Relaxed structures from a DFT study of an N vacancy near the interface of Si3N4 on Si(111)

They can include metastable forms and reference structures, such as a clean host or a free molecule. Learned potentials proposed many of the starting structures, and made any amorphous part.

A periodic cell (H25N82Si172, charge +1), relaxed in r2SCAN:
279
Lattice="11.5491 0 0 0 13.3358 0 -0.9832 0.6514 26.3475" pbc="T T T"
Si 11.214 6.767 0.172
Si 1.625 3.363 0.486
Si 7.341 6.535 0.492
Si 3.628 6.937 0.544
Si 1.798 10.215 0.643
Si 5.244 3.602 0.713
Si 5.68 10.213 0.696
Si 3.489 0.169 0.768
Si 11.21 0.274 0.751
Si 9.326 10.222 0.896
Si 9.304 3.24 1.069
Si 1.631 5.683 1.082
Si 7.479 0.158 1.153
Si 11.335 9.006 1.226
Si 9.363 5.662 1.322
Si 7.459 8.869 1.382
Si 3.68 9.105 1.447
Si 1.572 12.401 1.533
Si 3.481 2.361 1.587
Si 5.397 5.752 1.575
Si 5.451 12.397 1.558
Si 7.203 2.444 1.672
Si 11.355 2.4 1.738
Si 9.421 12.397 1.813
Si 1.665 5.685 3.608
Si 11.333 9 3.687
Si 9.388 5.666 3.793
Si 3.634 9.044 3.807
Si 7.445 8.967 3.782
Si 3.555 2.369 3.928
Si 5.499 5.732 3.914
Si 1.637 12.38 3.891
Si 5.482 12.388 3.897
Si 7.363 2.383 3.991
Si 11.311 2.354 4.041
Si 9.424 12.368 4.09
Si 1.693 7.886 4.514
Si 9.405 7.907 4.547
Si 3.549 4.606 4.625
Si 11.327 4.616 4.617
Si 7.42 11.229 4.609
Si 3.574 11.251 4.626
Si 5.466 1.256 4.743
Si 7.438 4.618 4.662
Si 5.52 7.946 4.676
Si 11.332 11.189 4.683
Si 1.674 1.237 4.767
Si 9.328 1.282 4.759
Si 1.696 7.893 6.916
Si 9.386 7.905 6.937
Si -0.255 4.601 6.999
Si 3.581 4.592 7.013
Si 7.466 4.614 7.024
Si 5.518 7.947 7.028
Si -0.23 11.25 7.021
Si 3.597 11.263 6.965
Si 7.414 11.262 6.981
Si 1.681 1.258 7.107
Si 5.509 1.27 7.081
Si 9.341 1.267 7.105
Si -0.233 6.813 7.748
Si 1.695 10.126 7.712
Si 9.356 10.146 7.687
Si 1.652 3.502 7.846
Si 5.541 3.509 7.835
Si 3.606 6.798 7.798
Si 7.444 6.831 7.778
Si 5.5 10.174 7.808
Si -0.262 13.493 7.846
Si 3.609 13.454 7.818
Si 9.365 3.489 7.857
Si 7.409 13.475 7.878
Si 1.699 10.167 10.034
Si 9.358 10.158 10.017
Si -0.229 6.806 10.102
Si 7.427 6.821 10.133
Si 3.636 13.456 10.147
Si 1.649 3.514 10.223
Si 5.582 3.51 10.232
Si 9.354 3.473 10.239
Si 3.633 6.776 10.169
Si 5.502 10.181 10.168
Si -0.252 13.539 10.216
Si 7.406 13.477 10.272
Si -0.243 9.067 10.702
Si 3.621 2.36 10.824
Si 3.565 9.015 10.836
Si 7.452 9.057 10.831
Si 9.36 5.731 10.878
Si 9.377 12.349 10.877
Si 1.697 12.383 10.875
Si 1.687 5.748 11.01
Si -0.273 2.435 11.116
Si 5.56 5.717 11.106
Si 5.48 12.355 11.123
Si 7.453 2.349 11.169
Si -0.265 9.083 12.988
Si 3.621 2.363 13.123
Si 3.482 9.044 13.148
Si 7.405 9.085 13.149
Si 9.357 5.815 13.202
Si 9.387 12.343 13.202
Si 1.68 12.453 13.209
Si 1.78 5.809 13.401
Si -0.286 2.581 13.55
Si 5.607 5.736 13.559
Si 5.412 12.323 13.562
Si 7.482 2.323 13.658
Si 9.375 8.065 13.863
Si -0.191 11.254 13.877
Si 1.678 1.371 14.016
Si 5.443 8.091 13.993
Si 7.458 11.247 14.023
Si 3.65 4.489 14.092
Si 1.532 8.065 14.075
Si -0.25 5.051 14.212
Si 3.398 11.125 14.166
Si 9.547 1.076 14.279
Si 5.331 1.224 14.336
Si 7.647 4.676 14.382
H 7.648 11.037 15.492
N 9.697 8.261 15.566
N 5.398 8.689 15.617
N 0.158 11.229 15.616
N 1.968 1.456 15.724
N 3.536 3.892 15.699
H 7.133 2.2 15.826
N -0.541 5.89 15.821
N 1.041 8.436 15.794
N 3.012 10.454 15.804
N 9.863 13.612 15.843
H 9.322 9.109 15.977
N 4.792 1.25 16.066
N 8.096 4.84 16.085
H 6.146 8.335 16.212
Si 3.348 2.25 16.311
Si -0.435 7.639 16.323
Si 1.34 10.109 16.309
H 1.548 0.778 16.366
Si 4.317 9.57 16.616
Si -0.573 12.414 16.636
H -0.306 3.166 16.663
Si 9.737 5.034 16.668
N 7.167 2.283 16.842
N 10.279 3.404 16.867
Si 8.784 13.399 17.19
Si 7.104 3.974 17.315
Si 4.013 4.404 17.295
N 7.063 13.032 17.269
Si 5.956 1.168 17.371
N 5.617 4.631 17.547
H 3.211 7.651 17.504
H 8.271 7.77 17.466
H 3.536 12.435 17.55
N 5.237 10.583 17.648
N 9.681 11.938 17.644
H 1.954 5.397 17.68
N 0.666 13.064 17.708
N 3.673 8.511 17.788
N 3.25 2.871 17.894
N 10.842 8.167 18.046
N 1.018 10.403 18.012
Si 6.635 11.503 18.019
N 2.887 5.509 18.062
H 0.324 0.561 18.182
N 9.659 5.8 18.207
Si 9.651 2.758 18.311
N 9.422 1.074 18.433
Si 9.274 7.416 18.479
N 7.87 10.358 18.516
N 3.24 12.17 18.485
N 8.18 3.64 18.703
Si 1.574 11.943 18.679
H 10.325 5.431 18.877
N 5.132 1.441 19.01
Si 0.1 9.339 19.016
Si 4.469 11.152 19.144
Si 9.248 11.233 19.1
H 0.175 3.547 19.203
Si 4.444 8.362 19.301
N 6.117 8.115 19.404
H 7.358 1.105 19.541
Si 3.754 2.557 19.455
N -0.614 2.98 19.48
N 5.904 12.059 19.472
Si 7.415 9.195 19.649
Si 3.043 5.564 19.77
Si 8.715 0.691 19.932
H 1.647 1.657 19.917
N 8.495 7.789 19.988
N 10.382 10.217 19.978
N 3.673 7.115 20.133
Si 5.573 13.576 20.141
Si 7.806 4.209 20.241
N 4.125 9.823 20.242
N 4.049 4.157 20.293
N 6.612 5.428 20.325
N 8.608 12.345 20.29
Si 6.949 7.024 20.441
N 1.181 9.002 20.354
N 1.522 11.974 20.415
N 2.418 1.987 20.494
N 1.491 6.103 20.621
Si 2.192 7.685 20.834
Si 10.354 3.207 21.046
N 9.258 4.569 21.1
N 9.17 1.84 21.164
Si 5.501 4.426 21.225
N 7.224 9.929 21.194
N 4.363 12.953 21.238
N 6.765 3.246 21.27
Si 1.391 10.493 21.328
N 6.562 0.636 21.535
Si 2.767 12.513 21.595
Si 10.255 10.231 21.712
Si 7.718 11.555 21.655
N 0.307 3.935 21.888
Si 7.591 1.94 21.954
Si 0.682 5.585 22.038
Si 3.793 9.668 21.995
Si 2.046 1.946 22.204
N 6.63 7.347 22.169
H 9.069 8.104 22.208
N 2.749 10.938 22.326
N 2.783 8.275 22.351
Si 6.601 8.983 22.509
N 0.165 10.499 22.483
Si 5.482 13.119 22.537
N 9.113 11.179 22.562
Si 9.417 5.017 22.722
N -0.815 6.165 22.83
N 9.668 8.665 22.822
N 2.409 13.662 22.754
N 5.19 4.988 22.887
N 6.536 11.886 22.984
H 2.681 5.55 23.127
N 5.09 9.548 23.05
N 0.563 1.863 23.194
N 3.304 2.679 23.25
N 1.764 5.934 23.358
Si 6.439 6.137 23.407
Si 0.051 3.453 23.542
N 9.907 3.551 23.528
N 7.778 1.795 23.65
N 8.065 5.521 23.571
Si 2.092 7.6 23.771
Si 8.904 9.987 23.785
Si 10.633 7.515 23.887
Si 3.289 1.052 24.011
Si 4.372 3.834 24.001
N 4.94 13.858 23.987
N 0.566 8.33 24.115
N 7.309 9.536 24.065
Si 0.275 10.055 24.14
Si 5.954 10.655 24.052
Si 6.322 1.463 24.549
Si 9.08 2.489 24.597
N 10.225 10.219 24.828
Si 0.583 1.627 24.898
N 5.537 2.906 24.872
H 3.999 8.082 25.004
H 2.035 11.376 24.979
N 0.636 3.411 25.186
N 6.527 6.397 25.211
N 3.073 7.702 25.173
H 10.18 11.144 25.24
H 4.922 12.242 25.182
H 6.18 3.543 25.329
Si 7.971 5.37 25.279
H 3.454 5.6 25.307
N 1.152 10.965 25.255
N 2.164 0.935 25.377
N 10.344 1.365 25.361
N 3.86 4.675 25.398
N 5.066 11.246 25.363
H 7.6 13.25 25.61
N 8.358 3.735 25.66
H 8.161 11.275 25.805
N 7.037 0.717 25.864

A periodic cell (H25N82Si172, charge +1), relaxed in r2SCAN:
279
Lattice="11.5491 0 0 0 13.3358 0 -0.9832 0.6514 26.3475" pbc="T T T"
Si 1.592 3.308 0.524
Si 7.346 6.47 0.545
Si 3.565 6.872 0.541
Si 10.967 6.449 0.558
Si 11.199 0.253 0.735
Si 5.242 3.533 0.731
Si 1.654 10.12 0.702
Si 5.661 10.146 0.689
Si 3.464 0.103 0.778
Si 9.337 10.149 0.879
Si 7.466 0.095 1.143
Si 9.279 3.268 1.072
Si 1.58 5.597 1.161
Si 7.45 8.812 1.39
Si 11.242 8.863 1.42
Si 3.622 9.055 1.402
Si 1.526 12.34 1.528
Si 5.438 12.329 1.542
Si 3.457 2.299 1.596
Si 7.199 2.376 1.642
Si 5.356 5.696 1.573
Si 11.296 2.342 1.749
Si 9.182 5.537 1.722
Si 9.419 12.335 1.779
Si 1.628 5.635 3.667
Si 7.422 8.943 3.797
Si 11.282 8.945 3.822
Si 3.597 9.012 3.781
Si 3.531 2.334 3.937
Si 5.462 5.7 3.924
Si 1.607 12.352 3.892
Si 5.459 12.357 3.887
Si 7.349 2.359 3.974
Si 9.289 5.636 4.03
Si 11.279 2.326 4.053
Si 9.397 12.333 4.066
Si 1.679 7.844 4.549
Si 3.548 11.22 4.613
Si 7.394 11.203 4.61
Si 5.452 1.228 4.733
Si 3.521 4.568 4.651
Si 11.284 4.574 4.682
Si 5.485 7.92 4.668
Si 9.338 7.887 4.667
Si 11.302 11.175 4.707
Si 1.644 1.211 4.774
Si 9.301 1.246 4.755
Si 7.351 4.559 4.767
Si 1.677 7.87 6.944
Si 3.558 4.563 7.037
Si 11.274 4.569 7.043
Si 5.49 7.928 7.026
Si 9.349 7.905 7.021
Si -0.255 11.235 7.043
Si 3.574 11.238 6.958
Si 7.392 11.246 6.984
Si 1.659 1.235 7.114
Si 5.488 1.248 7.079
Si 9.315 1.242 7.104
Si 7.403 4.572 7.098
Si 1.673 10.109 7.719
Si 9.329 10.145 7.725
Si -0.256 6.791 7.771
Si 3.587 6.774 7.808
Si 7.402 6.807 7.807
Si 5.479 10.155 7.805
Si 3.589 13.43 7.813
Si 1.632 3.475 7.872
Si 5.495 3.47 7.888
Si 9.334 3.46 7.877
Si -0.286 13.48 7.855
Si 7.385 13.456 7.882
Si 1.681 10.159 10.04
Si 9.341 10.163 10.043
Si -0.242 6.796 10.116
Si 3.621 13.44 10.143
Si 1.638 3.498 10.241
Si 3.619 6.763 10.175
Si 7.4 6.81 10.153
Si 5.487 10.171 10.167
Si -0.27 13.532 10.222
Si 5.55 3.488 10.268
Si 9.334 3.455 10.253
Si 7.389 13.467 10.274
Si -0.261 9.059 10.71
Si 3.597 2.335 10.847
Si 3.55 9.005 10.829
Si 7.437 9.05 10.838
Si 9.343 5.719 10.875
Si 9.359 12.349 10.893
Si 1.679 12.377 10.873
Si 1.676 5.737 11.015
Si -0.286 2.426 11.123
Si 5.538 5.705 11.121
Si 5.466 12.345 11.121
Si 7.433 2.335 11.18
Si -0.272 9.085 12.995
Si 3.609 2.348 13.139
Si 3.483 9.051 13.137
Si 9.355 5.808 13.195
Si 7.406 9.086 13.151
Si 9.377 12.351 13.213
Si 1.669 12.46 13.204
Si 1.785 5.81 13.399
Si -0.287 2.583 13.549
Si 5.596 5.738 13.565
Si 5.408 12.325 13.558
Si 7.47 2.32 13.658
Si 9.371 8.053 13.866
Si -0.2 11.261 13.877
Si 1.668 1.37 14.035
Si 5.443 8.097 13.985
Si 7.451 11.247 14.031
Si 3.647 4.481 14.091
Si 1.539 8.071 14.061
Si 3.394 11.138 14.143
Si -0.244 5.047 14.195
Si 9.541 1.092 14.272
Si 5.326 1.219 14.347
Si 7.637 4.675 14.362
H 7.633 11.038 15.503
N 9.691 8.243 15.582
N 5.412 8.734 15.596
N 0.155 11.243 15.619
N 1.96 1.457 15.745
N 3.54 3.879 15.696
H 7.112 2.209 15.819
N -0.529 5.894 15.809
N 1.052 8.452 15.784
N 3.014 10.482 15.786
N 9.872 13.646 15.841
H 9.379 9.137 15.95
N 4.788 1.245 16.082
N 8.097 4.847 16.062
H 6.182 8.419 16.182
Si 3.346 2.246 16.322
Si -0.409 7.638 16.296
Si 1.35 10.129 16.296
H 1.533 0.789 16.392
H -0.301 3.181 16.648
Si 9.735 5.039 16.634
Si 4.322 9.607 16.587
Si -0.575 12.438 16.627
N 7.166 2.297 16.834
N 10.284 3.417 16.855
Si 8.784 13.432 17.177
Si 7.112 3.987 17.298
Si 4.03 4.404 17.278
N 7.067 13.062 17.256
Si 5.957 1.186 17.381
N 5.629 4.652 17.532
H 3.231 7.667 17.456
H 8.201 7.85 17.502
H 3.54 12.493 17.547
N 5.242 10.609 17.633
N 9.669 11.967 17.622
H 1.968 5.362 17.665
N 3.676 8.535 17.745
N 0.655 13.076 17.719
N 3.269 2.878 17.904
N 2.904 5.516 18.025
N 10.857 8.189 18.031
N 1.052 10.416 18.002
Si 6.634 11.543 17.998
H 0.306 0.567 18.199
N 9.625 5.832 18.164
Si 9.661 2.77 18.3
N 9.419 1.09 18.435
Si 9.293 7.455 18.384
N 7.871 10.397 18.498
N 3.246 12.21 18.478
N 8.191 3.657 18.682
Si 1.583 11.965 18.677
H 10.267 5.462 18.858
N 5.154 1.46 19.034
Si 0.12 9.372 18.999
Si 4.476 11.189 19.126
Si 9.256 11.274 19.083
H 0.189 3.553 19.177
Si 4.449 8.395 19.248
N 6.138 8.139 19.356
Si 3.777 2.571 19.466
N -0.599 2.985 19.459
N 5.908 12.094 19.453
H 7.364 1.107 19.557
Si 7.364 9.278 19.636
Si 3.078 5.576 19.729
Si 8.728 0.712 19.944
H 1.681 1.659 19.938
N 10.407 10.271 19.917
N 8.487 7.815 19.96
N 3.711 7.129 20.067
Si 7.818 4.22 20.22
N 4.141 9.843 20.208
Si 5.604 13.597 20.169
N 4.07 4.177 20.299
N 6.611 5.432 20.291
N 8.632 12.362 20.311
Si 6.851 7.031 20.445
N 1.183 9.016 20.36
N 1.542 11.993 20.415
N 2.455 1.989 20.511
N 1.527 6.12 20.551
Si 2.232 7.698 20.785
H 9.081 7.978 20.802
Si 10.378 3.225 21.029
N 9.282 4.596 21.044
N 9.191 1.864 21.167
Si 5.523 4.438 21.244
N 7.219 9.97 21.179
N 6.793 3.267 21.268
Si 1.383 10.52 21.334
N 4.402 12.949 21.27
N 6.594 0.66 21.572
Si 2.796 12.515 21.608
Si 10.252 10.236 21.65
Si 7.764 11.585 21.702
N 0.33 3.944 21.847
Si 7.626 1.976 21.985
Si 0.747 5.577 21.969
Si 3.806 9.678 21.966
N 6.552 7.348 22.132
Si 2.087 1.946 22.222
N 2.884 8.235 22.293
N 9.655 8.712 22.33
N 2.748 10.928 22.318
Si 6.57 8.981 22.466
N 0.148 10.544 22.483
Si 9.472 5.095 22.647
N 9.154 11.189 22.61
Si 5.517 13.134 22.576
N -0.749 6.229 22.695
N 2.434 13.658 22.772
N 5.245 4.995 22.917
H 2.756 5.438 23.011
N 5.094 9.598 23.02
N 6.581 11.902 23.017
N 0.598 1.899 23.191
N 3.348 2.675 23.267
N 1.863 5.856 23.271
Si 6.506 6.15 23.449
Si -0.864 7.788 23.36
Si 0.097 3.496 23.528
N 9.954 3.64 23.49
N 8.167 5.678 23.495
Si 8.89 9.783 23.563
N 7.824 1.891 23.682
Si 2.207 7.512 23.694
N 0.682 8.248 23.91
Si 3.311 1.048 24.037
Si 4.416 3.835 24.026
N 7.312 9.463 23.992
Si 5.997 10.641 24.047
N 4.975 13.884 24.02
Si 0.277 9.931 24.08
Si 6.369 1.503 24.571
Si 9.12 2.644 24.623
N 10.181 9.327 24.594
Si 0.583 1.662 24.901
N 5.615 2.958 24.898
H 1.409 11.72 24.985
H 4.013 7.983 25.074
N 0.653 3.437 25.187
H 6.301 3.625 25.249
Si 8.321 5.676 25.232
N 6.697 6.453 25.246
N 3.059 7.649 25.17
H 5.013 12.214 25.224
H 3.301 5.477 25.348
N 0.833 10.94 25.29
N 2.149 0.915 25.38
N 10.35 1.436 25.363
N 3.865 4.641 25.42
N 5.141 11.212 25.381
H 10.086 9.243 25.606
H 7.695 13.303 25.592
N 8.48 3.963 25.663
H 8.397 11.09 25.751
N 7.077 0.722 25.864

A periodic cell (H25N82Si172, charge +1), relaxed in r2SCAN:
279
Lattice="11.5491 0 0 0 13.3358 0 -0.9832 0.6514 26.3475" pbc="T T T"
Si 11.174 6.767 0.118
Si 1.615 3.378 0.476
Si 7.337 6.542 0.496
Si 3.606 6.942 0.544
Si 1.801 10.206 0.637
Si 11.206 0.287 0.741
Si 5.238 3.606 0.711
Si 5.674 10.218 0.697
Si 3.48 0.175 0.761
Si 9.317 10.235 0.893
Si 7.475 0.165 1.148
Si 9.299 3.267 1.062
Si 1.596 5.697 1.063
Si 11.319 9.009 1.191
Si 9.352 5.676 1.349
Si 7.455 8.878 1.383
Si 3.678 9.107 1.454
Si 1.563 12.4 1.518
Si 3.469 2.368 1.579
Si 5.384 5.758 1.567
Si 5.446 12.403 1.552
Si 11.345 2.409 1.729
Si 7.201 2.45 1.659
Si 9.418 12.407 1.809
Si 1.65 5.692 3.594
Si 11.321 9.002 3.666
Si 9.378 5.677 3.801
Si 3.626 9.046 3.81
Si 7.437 8.972 3.781
Si 3.546 2.375 3.92
Si 5.49 5.737 3.907
Si 1.627 12.383 3.88
Si 5.474 12.394 3.891
Si 7.359 2.39 3.98
Si 11.304 2.361 4.034
Si 9.418 12.375 4.086
Si 1.679 7.891 4.505
Si 9.399 7.916 4.549
Si 3.536 4.613 4.613
Si 11.318 4.621 4.615
Si 7.413 11.235 4.603
Si 3.565 11.256 4.62
Si 5.46 1.263 4.732
Si 7.428 4.623 4.658
Si 5.513 7.949 4.674
Si 11.324 11.188 4.672
Si 1.666 1.24 4.758
Si 9.322 1.289 4.753
Si 1.687 7.896 6.907
Si 9.379 7.911 6.935
Si -0.262 4.604 6.994
Si 3.573 4.595 7.003
Si 7.457 4.616 7.019
Si 5.512 7.949 7.024
Si -0.237 11.252 7.012
Si 3.588 11.264 6.96
Si 7.408 11.265 6.975
Si 1.673 1.259 7.098
Si 5.502 1.272 7.072
Si 9.334 1.271 7.099
Si -0.24 6.817 7.742
Si 1.685 10.127 7.708
Si 9.349 10.15 7.685
Si 1.645 3.503 7.838
Si 5.532 3.511 7.827
Si 3.597 6.801 7.787
Si 7.438 6.833 7.772
Si 5.494 10.175 7.801
Si -0.269 13.494 7.838
Si 3.602 13.456 7.811
Si 9.358 3.492 7.851
Si 7.402 13.477 7.871
Si 1.688 10.166 10.031
Si 9.352 10.16 10.014
Si -0.234 6.807 10.095
Si 7.422 6.821 10.126
Si 3.63 13.454 10.14
Si 1.644 3.512 10.215
Si 5.575 3.508 10.223
Si 9.348 3.472 10.232
Si 3.626 6.776 10.158
Si 5.497 10.181 10.163
Si -0.258 13.537 10.208
Si 7.401 13.476 10.264
Si -0.253 9.065 10.705
Si 3.614 2.358 10.817
Si 3.558 9.014 10.826
Si 7.448 9.056 10.828
Si 9.355 5.73 10.868
Si 9.371 12.349 10.874
Si 1.69 12.382 10.871
Si 1.683 5.747 10.999
Si -0.279 2.432 11.107
Si 5.552 5.717 11.092
Si 5.474 12.353 11.117
Si 7.447 2.346 11.16
Si -0.273 9.076 12.994
Si 3.618 2.357 13.116
Si 3.481 9.043 13.138
Si 7.406 9.079 13.147
Si 9.357 5.804 13.191
Si 9.385 12.337 13.2
Si 1.676 12.449 13.207
Si 1.781 5.804 13.388
Si -0.288 2.57 13.54
Si 5.6 5.733 13.541
Si 7.478 2.313 13.648
Si 5.409 12.318 13.556
Si 9.37 8.047 13.872
Si -0.194 11.249 13.879
Si 1.676 1.367 14.013
Si 5.441 8.087 13.981
Si 7.456 11.242 14.023
Si 3.649 4.484 14.081
Si 1.535 8.059 14.065
Si -0.245 5.035 14.192
Si 3.395 11.121 14.162
Si 9.545 1.067 14.28
Si 5.328 1.218 14.331
Si 7.636 4.668 14.356
H 7.644 11.031 15.493
N 9.684 8.227 15.592
N 5.397 8.687 15.606
N 0.154 11.217 15.62
N 1.965 1.461 15.723
N 3.537 3.894 15.69
H 7.123 2.206 15.816
N -0.536 5.877 15.808
N 1.046 8.429 15.79
N 3.011 10.451 15.804
N 9.867 13.599 15.845
H 9.371 9.12 15.964
N 4.788 1.245 16.061
N 8.082 4.843 16.06
H 6.149 8.338 16.196
Si 3.348 2.253 16.304
Si -0.417 7.619 16.306
Si 1.34 10.104 16.312
H 1.549 0.781 16.364
H -0.321 3.163 16.649
Si 9.723 5.024 16.629
Si 4.321 9.571 16.607
Si -0.569 12.405 16.641
N 7.153 2.295 16.832
N 10.262 3.399 16.848
Si 8.792 13.39 17.192
Si 7.092 3.984 17.299
Si 4.012 4.412 17.284
N 7.068 13.038 17.256
Si 5.953 1.173 17.366
N 5.613 4.656 17.537
H 3.228 7.64 17.497
H 8.186 7.832 17.54
H 3.537 12.427 17.537
N 5.248 10.575 17.644
H 1.952 5.394 17.683
N 9.69 11.933 17.66
N 0.672 13.06 17.708
N 3.684 8.505 17.778
N 3.255 2.879 17.887
N 10.852 8.166 18.046
N 1.016 10.399 18.016
Si 6.637 11.516 18.008
N 2.888 5.519 18.054
H 0.326 0.557 18.18
N 9.623 5.81 18.164
Si 9.637 2.762 18.299
N 9.416 1.078 18.428
Si 9.294 7.431 18.399
N 7.872 10.369 18.522
N 3.245 12.163 18.473
N 8.168 3.653 18.688
Si 1.581 11.941 18.681
H 10.28 5.438 18.843
N 5.133 1.445 19.005
Si 0.102 9.348 19.035
Si 4.476 11.155 19.139
Si 9.261 11.233 19.126
H 0.178 3.537 19.178
Si 4.45 8.368 19.289
Si 3.753 2.559 19.448
N 6.145 8.118 19.388
H 7.356 1.105 19.532
N -0.63 3.001 19.46
N 5.905 12.07 19.456
Si 7.365 9.264 19.673
Si 3.049 5.569 19.762
Si 8.714 0.698 19.931
H 1.673 1.598 19.92
N 8.498 7.782 19.997
N 10.363 10.178 20.003
N 3.702 7.116 20.131
Si 5.582 13.583 20.14
Si 7.791 4.21 20.228
N 4.153 9.819 20.238
N 4.044 4.157 20.29
N 6.587 5.428 20.312
N 8.612 12.354 20.295
N 1.194 9.005 20.362
N 1.537 11.975 20.414
N 2.421 1.989 20.486
Si 6.854 7.021 20.482
N 1.509 6.116 20.605
Si 2.216 7.693 20.838
H 9.112 7.89 20.809
Si 10.351 3.227 21.032
N 9.244 4.587 21.072
N 9.167 1.858 21.153
Si 5.488 4.419 21.232
N 7.245 9.945 21.215
N 4.375 12.958 21.235
N 6.758 3.25 21.262
Si 1.394 10.502 21.345
N 6.572 0.643 21.534
Si 2.782 12.512 21.596
Si 7.753 11.579 21.692
Si 10.24 10.168 21.777
N 0.302 3.951 21.862
Si 7.595 1.951 21.955
Si 0.677 5.6 22.012
Si 3.821 9.663 22.005
Si 2.053 1.948 22.198
N 6.608 7.355 22.173
N 2.775 10.936 22.318
N 2.803 8.271 22.357
N 0.177 10.533 22.489
Si 5.489 13.129 22.539
Si 6.664 8.988 22.555
N 9.135 11.221 22.588
Si 9.415 5.045 22.693
N -0.828 6.202 22.744
N 2.415 13.666 22.748
N 9.661 8.755 22.803
N 5.186 4.994 22.886
N 6.543 11.901 22.995
H 2.659 5.551 23.131
N 5.127 9.551 23.051
N 0.569 1.883 23.18
N 3.308 2.686 23.241
N 1.74 5.942 23.346
Si 6.439 6.134 23.418
Si 0.059 3.474 23.523
N 9.913 3.58 23.504
N 8.063 5.53 23.549
N 7.783 1.822 23.649
Si 10.581 7.603 23.727
Si 2.066 7.609 23.772
Si 8.948 10.006 23.805
Si 3.29 1.059 24.009
Si 4.369 3.841 24.002
N 4.944 13.875 23.983
N 0.54 8.34 24.093
N 7.336 9.564 24.095
Si 0.267 10.075 24.146
Si 5.968 10.666 24.065
Si 6.327 1.481 24.549
Si 9.089 2.525 24.589
Si 0.584 1.648 24.887
N 5.545 2.926 24.87
N 10.243 10.318 24.879
H 3.976 8.079 25.002
H 2.128 11.248 25.006
N 0.634 3.43 25.172
N 6.549 6.413 25.211
N 3.048 7.705 25.174
H 10.207 11.264 25.242
H 4.91 12.249 25.184
H 6.193 3.571 25.31
Si 8.021 5.42 25.266
H 3.431 5.601 25.307
N 1.198 10.939 25.26
N 2.161 0.954 25.37
N 10.345 1.389 25.35
N 3.854 4.683 25.395
N 5.053 11.252 25.361
H 7.605 13.265 25.605
N 8.382 3.778 25.652
H 8.13 11.302 25.813
N 7.041 0.732 25.86
